Relaxed surfaces of Cs2LiAlAs2 (Ibam)

Miller indices refer to the conventional cell with roughly a = 6.5 Å, b = 16.9 Å, c = 6.3 Å. A slab's termination, or an adsorbate's site, needn't be the most stable one. Unless it was free, the lattice is the bulk crystal's, which may come from another functional.

A (010) slab (4 Al, 8 As, 8 Cs and 4 Li atoms), relaxed in r2SCAN+rVV10:
24
Lattice="6.3626 0 0 0 6.4589 0 0 0 30.5154" pbc="T T F"
Cs 3.181 1.491 8.161
Cs 0 4.968 8.161
As 0 1.794 9.778
As 3.181 4.665 9.778
Li 1.591 0 11.096
Li 4.772 0 11.096
Al 1.591 3.229 11.104
Al 4.772 3.229 11.104
As 3.181 1.801 12.434
As 0 4.658 12.434
Cs 0 1.453 14.018
Cs 3.181 5.006 14.018
Cs 3.181 1.776 16.497
Cs 0 4.683 16.497
As 0 1.429 18.081
As 3.181 5.03 18.081
Al 1.591 0 19.411
Al 4.772 0 19.411
Li 1.591 3.229 19.419
Li 4.772 3.229 19.419
As 3.181 1.436 20.737
As 0 5.023 20.737
Cs 0 1.738 22.354
Cs 3.181 4.721 22.354
